Relaxed surfaces of Y3InO6 (R-3)

Miller indices refer to the conventional cell with roughly a = 9.6 Å, c = 11.2 Å. A slab's termination, or an adsorbate's site, needn't be the most stable one. Unless it was free, the lattice is the bulk crystal's, which may come from another functional.

A (21-34) slab (10 In, 60 O and 30 Y atoms), relaxed in r2SCAN:
100
Lattice="6.6192 0 0 0.4541 21.1412 0 0 0 24.6335" pbc="T T F"
O 4.561 16.766 7.744
Y 4.724 9.339 7.858
O 6.352 10.919 7.947
O 6.041 19.189 7.894
O 1.143 5.76 8.038
O 2.726 8.669 8.155
O 2.769 13.332 8.161
In 6.552 17.213 8.244
Y 3.875 18.939 8.246
O 6.27 2.252 8.299
Y 0.684 12.837 8.276
O 4.031 21.085 8.312
O 3.517 4.436 8.441
In 3.082 6.482 8.374
O 5.072 7.352 8.442
Y 2.903 15.558 8.414
O 0.574 15.126 8.51
Y 5.811 0.173 8.637
Y 1.328 3.649 8.672
O 2.004 17.636 8.663
Y 4.676 3.19 9.706
Y 6.692 6.647 9.736
O 4.236 10.429 9.724
O 5.84 12.964 9.914
Y 3.624 12.603 10.049
O 1.265 20.671 10.063
O 2.468 2.425 10.18
O 6.541 4.426 10.186
In 6.267 10.801 10.18
In 2.854 0.316 10.282
Y 2.477 9.138 10.328
O 3.768 14.974 10.278
O 2.329 6.9 10.37
O 1.666 11.551 10.384
O 6.327 17.26 10.409
O 3.755 19.168 10.446
O 4.946 0.961 10.564
O 0.264 8.839 10.567
Y 6.061 15.064 10.615
Y 1.554 18.553 10.8
O 4.127 4.153 11.754
O 5.569 6.613 11.837
Y 6.528 0.493 12.022
O 1.025 14.476 12.029
Y 4.886 18.047 11.971
Y 3.326 6.254 12.207
In 6.165 4.581 12.317
O 3.502 8.669 12.272
O 6.081 10.964 12.309
O 3.474 12.971 12.303
In 3.083 15.152 12.317
O 2.691 17.332 12.331
O 6.703 19.339 12.325
O 2.209 0.494 12.362
Y 2.385 2.909 12.427
Y 5.802 8.669 12.611
O 5.14 15.827 12.605
Y 1.28 12.257 12.662
O 0.142 2.549 12.797
O 1.584 5.01 12.88
Y 4.611 11.751 13.834
Y 6.724 15.239 14.018
O 5.447 0.323 14.067
O 0.766 8.201 14.069
O 2.41 11.135 14.188
O 6.458 13.043 14.224
O 4.5 18.753 14.249
Y 3.234 0.024 14.305
O 3.382 2.263 14.263
O 5.789 4.736 14.448
In 2.857 8.846 14.352
O 2.397 15.329 14.355
O 3.243 6.737 14.454
In 6.517 19.502 14.453
O 4.9 9.632 14.571
Y 2.542 17.7 14.585
O 6.945 17.339 14.719
Y 5.638 2.515 14.897
Y 1.035 5.972 14.928
O 1.93 19.874 14.91
Y 4.384 5.513 15.961
Y 6.519 8.989 15.997
O 4.161 12.668 15.97
O 5.591 15.178 16.123
O 0.639 1.81 16.191
O 2.194 4.727 16.192
Y 3.262 14.746 16.219
In 2.629 2.681 16.259
O 6.061 6.91 16.334
O 2.135 9.218 16.321
Y 2.29 11.365 16.387
In 6.232 13.09 16.389
Y 5.481 17.467 16.357
O 2.985 0.494 16.479
O 3.396 16.971 16.472
O 4.569 3.402 16.595
O 6.743 11.114 16.74
O 6.433 19.384 16.687
Y 1.441 20.964 16.776
O 1.604 13.538 16.889

A (21-31) slab (8 In, 48 O and 24 Y atoms), relaxed in r2SCAN with the first 32 atoms held:
80
Lattice="6.6192 0 0 -0.6811 14.5806 0 0 0 27.1568" pbc="T T F"
Y 3.346 5.241 11.49
Y 1.098 7.958 11.496
In 3.083 1.234 11.653
Y 4.387 9.091 11.81
Y 2.138 11.808 11.816
Y 5.387 14.135 12.005
O -0.104 12.14 12.128
O 3.081 13.785 12.162
O 1.021 1.068 12.401
O 2.212 9.58 12.519
O 1.597 6.051 12.656
O 5.845 7.686 12.797
In 6.165 5.576 13.152
O -0.134 3.467 13.508
O 4.114 5.102 13.649
O 3.499 1.573 13.786
O 4.69 10.085 13.903
O 1.949 11.948 14.143
O 5.134 13.594 14.177
Y -0.357 11.598 14.3
Y 1.325 2.062 14.495
Y 2.892 13.925 14.489
In 2.629 9.919 14.652
Y 4.614 3.195 14.809
Y 2.365 5.912 14.815
Y 5.614 8.239 15.005
O 0.123 6.243 15.127
O 3.308 7.889 15.162
O 0.567 9.753 15.401
O 2.439 3.684 15.518
O 1.824 0.155 15.655
O 6.072 1.79 15.797
O 4.135 2.178 7.776
O 2.953 13.23 7.878
O 4.988 7.327 8.056
O 2.167 9.154 8.092
O 5.39 10.735 8.161
Y -0.098 8.833 8.361
Y 3.232 11.077 8.467
Y 0.99 13.689 8.615
In 3.001 7.273 8.741
Y 4.641 0.465 8.804
Y 2.603 3.177 8.848
Y 5.867 5.396 9.024
O 0.444 3.563 9.052
O 3.534 5.158 9.126
O 0.885 6.937 9.33
O 2.53 0.774 9.583
O 1.368 11.861 9.654
O 5.648 13.636 9.652
In 5.915 11.473 10.137
O -0.354 9.342 10.488
O 3.88 10.997 10.605
O 3.279 7.473 10.842
O 5.126 1.404 10.867
O 2.447 3.242 11.095
O 5.595 4.925 11.127
Y 0.108 2.915 11.261
In 5.72 14.254 16.208
O 6.028 12.148 16.483
O 3.677 13.809 16.607
O 3.093 10.296 16.7
O 4.858 4.172 16.945
O 2.227 6.02 17.139
O 5.282 7.782 17.149
Y 3.1 8.016 17.407
Y -0.126 5.679 17.489
In 2.792 3.875 17.606
Y 0.932 10.854 17.565
Y 2.571 0.027 17.82
Y 4.159 11.804 17.766
Y 5.862 2.276 17.962
O 0.395 0.404 18.124
O 3.612 1.959 18.19
O 0.807 3.735 18.185
O 2.146 12.47 18.415
O 1.489 8.932 18.52
O 5.591 10.406 18.748
In 6.161 8.446 19.05
O 6.09 6.509 19.432

A (0001) slab (12 In, 72 O and 36 Y atoms), relaxed in r2SCAN:
120
Lattice="9.5201 0 0 0 16.4894 0 0 0 26.3646" pbc="T T F"
In 0.01 0.006 7.617
O 3.555 12.188 8.525
O 6.716 13.505 8.543
O 8.321 3.93 8.591
O 1.929 5.221 8.576
O 8.77 7.338 8.586
O 4.009 15.536 8.552
O 7.814 0.229 8.709
O 1.053 1.361 8.742
O 0.663 14.907 8.733
O 5.455 6.571 9.075
O 2.947 8.468 9.094
O 5.844 9.701 9.051
Y 5.567 0.424 9.16
Y 2.349 3.243 9.2
Y 1.628 12.83 9.182
Y 6.35 4.652 9.294
Y 0.813 8.652 9.338
Y 7.074 11.426 9.263
In 9.508 5.524 9.413
In 4.762 13.709 9.358
Y 3.383 6.454 9.824
Y 6.983 7.967 9.802
Y 3.885 10.319 9.799
O 3.7 1.437 9.927
Y 8.612 2.215 9.891
O 1.612 10.773 9.946
Y 8.057 14.598 9.87
Y 2.364 16.162 9.89
O 6.394 2.391 9.971
O 4.176 4.232 9.952
O 8.461 9.774 9.983
O 8.971 12.609 9.958
O 0.778 3.572 10.62
O 2.763 14.023 10.598
O 5.993 15.378 10.587
O 7.661 5.685 10.674
O 1.127 6.956 10.69
O 5.502 12.078 10.652
In 4.751 2.718 11.346
In 0.004 11.028 11.34
O 8.723 1.721 12.089
O 3.634 6.696 12.093
O 6.654 8.033 12.079
O 4 10.003 12.068
O 8.407 14.956 12.067
O 1.894 16.307 12.068
O 0.63 9.423 12.638
O 5.374 1.193 12.734
O 3.105 2.955 12.702
O 5.812 4.056 12.666
O 7.849 11.271 12.676
O 1.029 12.323 12.71
Y 0.876 3.274 12.785
Y 7.181 5.889 12.789
Y 1.494 7.324 12.809
Y 5.593 11.531 12.777
Y 2.41 14.083 12.777
Y 6.252 15.608 12.763
In 0 0 13.182
In 4.76 8.245 13.182
Y 3.268 0.881 13.601
Y 7.11 2.407 13.587
Y 3.928 4.958 13.588
Y 8.027 9.165 13.556
Y 2.339 10.6 13.576
Y 8.644 13.215 13.579
O 4.146 15.296 13.631
O 8.491 4.167 13.655
O 1.671 5.219 13.688
O 8.89 7.067 13.727
O 3.708 12.433 13.698
O 6.415 13.534 13.663
O 7.626 0.183 14.296
O 1.113 1.534 14.298
O 5.52 6.486 14.297
O 2.866 8.457 14.286
O 5.886 9.793 14.272
O 0.798 14.768 14.276
In 9.516 5.462 15.024
In 4.769 13.771 15.019
O 4.018 4.412 15.712
O 8.393 9.533 15.675
O 1.859 10.804 15.69
O 8.742 12.918 15.744
O 3.527 1.112 15.778
O 6.757 2.466 15.767
O 0.549 3.881 16.407
O 7.908 5.716 16.418
O 1.059 6.715 16.381
O 5.344 12.257 16.413
O 3.126 14.098 16.393
O 5.821 15.053 16.437
Y 7.156 0.327 16.474
Y 1.463 1.891 16.495
Y 6.137 10.036 16.541
Y 0.909 14.274 16.474
Y 5.635 6.171 16.566
Y 2.537 8.522 16.563
In 4.758 2.781 17.006
Y 8.707 7.837 17.027
In 0.012 10.966 16.951
Y 2.446 5.063 17.102
Y 3.17 11.837 17.071
Y 7.892 3.66 17.182
Y 7.171 13.247 17.164
Y 3.953 16.065 17.205
O 3.676 6.788 17.313
O 6.573 8.021 17.27
O 4.065 9.919 17.29
O 8.857 1.582 17.632
O 8.467 15.128 17.623
O 1.707 16.26 17.656
O 5.511 0.953 17.813
O 2.804 2.984 17.822
O 5.965 4.301 17.839
O 0.75 9.151 17.778
O 7.591 11.268 17.789
O 1.199 12.559 17.773
In 9.51 16.483 18.748

A (11-23) slab (8 In, 48 O and 24 Y atoms), relaxed in r2SCAN with the first 30 atoms held:
80
Lattice="6.6192 0 0 0.227 15.001 0 0 0 26.7278" pbc="T T F"
O 6.072 3.525 11.359
O 5.815 14.147 11.464
O 3.535 1.165 11.613
Y 1.325 4.832 11.604
O 4.341 11.681 11.709
Y 3.573 13.843 11.802
Y 5.841 1.33 11.959
In 6.392 12.187 12.173
Y 6.717 8.044 12.387
Y 2.592 10.532 12.544
O 1.824 12.694 12.637
Y 4.614 4.542 12.743
O 2.403 8.208 12.733
O 0.35 10.227 12.882
O 6.486 5.849 12.987
O 2.439 3.843 13.247
O 0.794 0.965 13.481
In 2.856 1.718 13.631
O 4.917 2.47 13.781
O 3.499 14.593 14.015
O 6.072 12.587 14.274
O 5.588 8.209 14.38
O 3.535 10.228 14.528
Y 1.325 13.894 14.519
O 4.114 5.742 14.625
Y 3.346 7.904 14.718
Y 5.841 10.392 14.875
In 6.165 6.249 15.089
Y 6.49 2.106 15.302
Y 2.365 4.594 15.459
O 1.25 12.92 7.794
In 3.215 13.372 8.218
O 3.608 11.369 8.319
O 6.425 9.36 8.526
O 4.662 14.729 8.546
O 5.817 5.134 8.653
Y 1.417 10.805 8.729
O 3.777 7.07 8.802
O 4.321 2.778 8.893
Y 3.615 4.872 8.999
Y 5.984 7.298 9.086
In 6.343 3.193 9.239
Y 6.696 14.076 9.317
Y 2.767 1.433 9.613
O 1.804 3.656 9.639
O 0.357 1.244 9.817
Y 4.828 10.418 9.791
O 2.369 14.219 10.025
O 6.62 11.817 10.052
O 2.592 9.791 10.381
O 0.99 6.886 10.61
In 3.021 7.685 10.673
O 5.111 8.37 10.926
O 3.479 5.488 11.158
O 2.138 2.233 15.633
Y 4.65 13.597 15.638
O 1.558 6.706 15.663
O 6.662 4.267 15.864
O 6.461 14.958 15.879
O 2.464 13.004 16.179
O 0.818 10.053 16.386
In 2.882 10.806 16.514
O 4.949 11.567 16.696
O 3.302 8.708 16.831
O 3.393 4.065 17.343
O 5.776 6.559 17.444
Y 3.103 1.811 17.501
O 5.461 2.202 17.548
Y 5.427 4.397 17.639
Y 1.148 7.962 17.633
O 4.243 14.749 17.669
In 6.112 0.205 18.007
Y 6.621 11.154 18.165
Y 2.426 13.513 18.327
O 1.493 0.74 18.431
Y 4.384 7.956 18.48
O 2.236 11.357 18.475
O 0.247 13.327 18.678
O 6.174 9.156 18.828
O 2.497 7.252 19.052

A (12-32) slab (8 In, 48 O and 24 Y atoms), relaxed in r2SCAN:
80
Lattice="9.199 0 0 -0.3267 11.5905 0 0 0 25.8483" pbc="T T F"
Y 0.593 6.4 7.915
O 0.123 4.407 8.138
O 5.344 7.25 8.171
O 8.239 10.07 8.235
Y 7.278 0.265 8.262
O 5.436 1.368 8.388
O 2.26 0.838 8.541
O 2.345 6.655 8.871
In 3.746 11.449 8.944
Y 1.355 2.753 8.95
In 4.305 5.73 9.028
Y 6.774 8.489 8.988
O 5.909 4.409 9.195
O 2.584 9.784 9.307
O 5.686 10.417 9.294
O 8.768 1.219 9.419
O 8.408 6.872 9.406
O 3.146 3.857 9.541
Y 0.679 10.868 9.596
Y 7.827 4.647 10.012
Y 5.005 2.673 10.233
Y 2.518 8.079 10.691
O 0.558 3.513 10.88
O 4.457 0.52 10.952
O 3.945 6.242 11.105
O 0.555 9.217 11.136
O 6.654 8.502 11.2
O 6.962 2.965 11.358
In 8.722 1.71 11.587
Y 2.358 4.661 11.603
In 8.547 7.519 11.582
Y 5.535 10.466 11.575
O 1.279 0.435 11.695
O 7.291 5.801 11.899
O 1.223 6.57 11.958
O 3.804 2.996 12.201
O 3.974 8.899 12.164
O 7.393 11.469 12.245
Y 5.422 7.072 12.472
Y 3.206 0.839 12.761
Y 0.086 10.335 13.087
Y 7.07 4.102 13.376
O 8.687 8.178 13.647
O 4.772 11.295 13.604
O 8.518 2.275 13.685
O 2.069 4.604 13.89
O 5.201 5.373 13.949
Y 0.935 6.513 14.245
O 2.013 10.738 14.153
Y 6.956 0.708 14.273
In 3.945 3.655 14.266
In 3.769 9.464 14.261
O 5.53 8.208 14.491
O 5.838 2.672 14.648
O 2.737 1.957 14.713
O 8.546 4.932 14.744
O 8.034 10.654 14.897
O 2.734 7.661 14.969
Y 0.774 3.095 15.158
Y 7.487 8.5 15.616
Y 4.664 6.527 15.836
Y 2.614 0.306 16.252
O 0.147 7.317 16.308
O 4.084 4.302 16.443
O 3.723 9.955 16.43
O 0.709 1.39 16.542
O 6.806 0.757 16.555
O 6.582 6.765 16.653
In 8.186 5.444 16.821
Y 5.718 2.685 16.861
Y 1.938 8.421 16.898
In 8.419 11.315 16.904
O 0.947 4.518 16.977
O 1.033 10.336 17.308
O 7.055 9.806 17.46
O 4.253 1.104 17.613
Y 5.214 10.909 17.587
O 7.148 3.924 17.678
O 3.17 6.767 17.71
Y 2.699 4.774 17.934

A (21-31) slab (16 In, 96 O and 48 Y atoms), relaxed in r2SCAN:
160
Lattice="13.2384 0 0 -0.6811 14.5806 0 0 0 27.298" pbc="T T F"
In 12.395 14.209 7.713
O 6.439 12.167 7.902
O -0.388 12.292 7.927
O 3.654 14.087 8.234
O 10.469 14.069 8.185
O 9.8 10.366 8.399
O 3.166 10.561 8.43
O 5.23 4.569 8.581
O 11.837 4.574 8.61
O 8.991 6.311 8.59
O 2.387 6.405 8.646
O 0.775 1.111 8.679
O 5.547 7.916 8.705
O 12.187 7.889 8.713
Y 0.151 6.101 8.914
Y 6.736 6.089 8.894
Y 4.601 12.273 8.871
Y 10.012 8.262 9.013
Y 3.403 8.416 8.998
Y 7.728 11.036 9.017
Y 1.172 11.146 9.102
Y 10.924 11.971 9.245
Y 2.911 0.407 9.319
In 9.825 4.486 9.279
In 3.249 4.556 9.278
Y 9.402 0.307 9.351
Y 6.093 2.664 9.53
Y 12.708 2.779 9.514
O 7.332 0.864 9.578
O 10.384 2.349 9.616
O 3.78 2.438 9.673
O 1.123 4.185 9.915
O 7.738 4.161 9.914
O 8.838 12.667 10.017
O 8.197 8.984 10.173
O 1.569 9.131 10.171
O 1.715 12.883 10.176
O 12.443 10.748 10.297
O 5.861 10.789 10.3
In 6.142 8.693 10.623
In 12.768 8.667 10.632
O 6.5 6.537 11.046
O -0.112 6.541 11.069
O 4.085 8.212 11.15
O 10.723 8.168 11.174
O 4.639 13.245 11.301
O 11.349 13.171 11.331
O 3.511 4.732 11.4
O 10.163 4.682 11.4
O 9.303 0.457 11.589
O 2.556 0.578 11.621
O 12.492 2.075 11.58
O 5.821 2.189 11.645
Y 6.918 0.139 11.685
Y 0.356 0.032 11.854
Y 10.191 2.441 11.97
Y 3.563 2.502 11.98
Y 7.966 5.167 12.029
Y 1.346 5.188 12.071
In 2.628 13.03 12.092
In 9.273 12.996 12.114
Y 4.636 6.364 12.331
Y 2.334 9.015 12.325
Y 8.953 9.004 12.304
Y 11.265 6.333 12.411
Y 5.563 11.37 12.409
Y 12.235 11.295 12.501
O 0.099 9.3 12.65
O 6.719 9.347 12.622
O 3.272 11 12.639
O 9.937 10.979 12.639
O 7.17 12.886 12.801
O 0.539 12.848 12.939
O 2.446 6.799 13.082
O 9.06 6.788 13.065
O 8.434 3.242 13.189
O 1.814 3.259 13.18
O 6.104 4.924 13.357
O 12.713 4.893 13.377
In 13.017 2.782 13.632
In 6.386 2.795 13.667
O 0.061 0.652 13.941
O 6.691 0.683 13.921
O 4.351 2.317 14.118
O 10.969 2.335 14.109
O 3.038 13.358 14.216
O 9.662 13.369 14.233
O 4.945 7.309 14.359
O 11.552 7.271 14.497
O 5.385 10.857 14.648
O 2.212 9.157 14.659
O 8.785 9.178 14.659
O 12.004 10.81 14.676
Y 6.487 8.862 14.797
Y -0.079 8.787 14.889
Y 7.457 13.824 14.887
Y 3.15 11.142 14.973
Y 9.77 11.153 14.994
Y 0.848 13.793 14.967
Y 4.819 0.388 15.227
In 2.856 7.127 15.206
In 9.449 7.161 15.184
Y 11.438 0.41 15.269
Y 2.602 3.075 15.318
Y 9.213 3.135 15.328
Y 5.809 5.544 15.444
Y 12.485 5.437 15.613
O 0.344 3.387 15.653
O 6.911 3.501 15.718
O 3.609 4.998 15.677
O 10.1 5.119 15.709
O 2.654 0.845 15.898
O 9.241 0.895 15.898
O 0.845 6.912 15.997
O 7.374 6.986 15.967
O 1.399 11.945 16.148
O 7.999 11.989 16.124
O 5.596 13.616 16.229
O 12.223 13.62 16.252
In 5.954 11.49 16.666
In 12.58 11.464 16.675
O -0.377 9.368 16.998
O 6.279 9.409 17.001
O 3.769 7.274 17.122
O 3.915 11.026 17.127
O 10.525 11.173 17.125
O 9.884 7.49 17.281
O 5.042 1.392 17.383
O 11.666 1.415 17.384
O 2.385 3.138 17.625
O 9.02 3.227 17.682
O 12.072 4.712 17.72
Y 6.696 2.797 17.784
Y 0.072 2.913 17.768
Y 10.002 5.269 17.947
In 2.917 1.021 18.02
In 9.579 1.09 18.019
Y 3.254 5.169 17.979
Y 7.799 8.186 18.053
Y 4.312 9.011 18.196
Y 10.994 9.121 18.281
Y 2.081 11.741 18.3
Y 8.711 11.895 18.285
Y 0.883 7.884 18.427
Y 5.333 14.056 18.385
Y 11.986 14.068 18.404
O 5.39 4.465 18.619
O -0.062 12.241 18.593
O 6.535 12.268 18.585
O 0.935 1.007 18.717
O 7.567 1.003 18.688
O 3.097 13.752 18.652
O 9.732 13.846 18.708
O 2.318 9.596 18.868
O 8.922 9.791 18.899
O 1.83 6.07 19.064
O 8.253 6.088 19.113
O 5.872 7.865 19.371
O 12.283 7.99 19.397
In 6.327 5.948 19.585
